Relaxed surfaces of NbP5Sc4 (I4/mmm)

Miller indices refer to the conventional cell with roughly a = 3.7 Å, c = 26.4 Å. A slab's termination, or an adsorbate's site, needn't be the most stable one. Unless it was free, the lattice is the bulk crystal's, which may come from another functional.

A (110) slab (4 Nb, 20 P and 16 Sc atoms), relaxed in r2SCAN with the first 20 atoms held:
40
Lattice="5.2452 0 0 -2.6226 13.1527 0 0 0 22.7678" pbc="T T F"
P 0 0 10.073
Nb 2.623 0 10.073
Sc 0 2.59 10.073
P 2.623 2.568 10.073
P 0 5.248 10.073
Sc 2.623 5.237 10.073
Sc 0 7.916 10.073
P 2.623 7.905 10.073
P 0 10.584 10.073
Sc 2.623 10.562 10.073
Nb 0 0 12.695
P 2.623 0 12.695
P 0 2.568 12.695
Sc 2.623 2.59 12.695
Sc 0 5.237 12.695
P 2.623 5.248 12.695
P 0 7.905 12.695
Sc 2.623 7.916 12.695
Sc 0 10.562 12.695
P 2.623 10.584 12.695
P 2.623 5.248 7.316
P 0 7.904 7.316
P 2.623 0 7.404
P 0 2.54 7.361
P 2.623 10.613 7.361
Sc 2.623 2.612 7.53
Sc 0 5.247 7.514
Sc 2.623 7.906 7.514
Sc 0 10.54 7.53
Nb 0 0 7.748
Nb 2.623 0 15.02
Sc 0 2.612 15.238
Sc 2.623 10.54 15.238
Sc 2.623 5.247 15.254
Sc 0 7.906 15.254
P 0 0 15.364
P 2.623 2.54 15.407
P 0 10.613 15.407
P 0 5.248 15.452
P 2.623 7.904 15.452

A (001) slab (1 Nb, 5 P and 4 Sc atoms), relaxed in r2SCAN:
10
Lattice="3.7089 0 0 0 3.7089 0 0 0 25.3952" pbc="T T F"
P 0 0 7.379
Sc 1.854 1.854 7.575
Sc 0 0 10.098
P 1.854 1.854 10.145
P 0 0 12.698
Nb 1.854 1.854 12.698
P 1.854 1.854 15.25
Sc 0 0 15.297
Sc 1.854 1.854 17.821
P 0 0 18.017

A (112) slab (4 Nb, 20 P and 16 Sc atoms), relaxed in r2SCAN with the first 16 atoms held:
40
Lattice="5.2452 0 0 0 13.4116 0 0 0 24.6704" pbc="T T F"
Nb 0 12.386 10.529
P 2.623 12.386 10.529
P 0 1.493 11.031
Sc 2.623 1.515 11.035
Sc 0 4.11 11.553
P 2.623 4.121 11.555
P 0 6.727 12.074
Sc 2.623 6.737 12.076
Sc 0 9.333 12.594
P 2.623 9.354 12.598
P 0 11.873 13.1
Nb 2.623 11.873 13.1
Sc 0 1.002 13.607
P 2.623 0.98 13.603
P 0 3.608 14.127
Sc 2.623 3.597 14.125
P 2.623 10.578 7.311
Sc 0 10.652 7.557
P 0 13.047 7.927
Nb 2.623 12.921 8.268
P 2.623 2.053 8.36
Sc 0 2.111 8.562
P 0 4.678 8.842
Sc 2.623 4.617 9.048
P 2.623 7.208 9.401
Sc 0 7.164 9.58
Sc 2.623 9.772 9.901
P 0 9.834 9.966
P 2.623 6.236 14.748
Sc 0 6.244 14.82
Sc 2.623 8.88 15.076
P 0 8.889 15.263
Nb 0 11.415 15.374
P 2.623 11.339 15.716
Sc 2.623 0.451 16.086
P 0 0.384 16.268
Sc 0 3.021 16.623
P 2.623 2.928 16.817
Sc 2.623 5.375 17.176
P 0 5.534 17.399
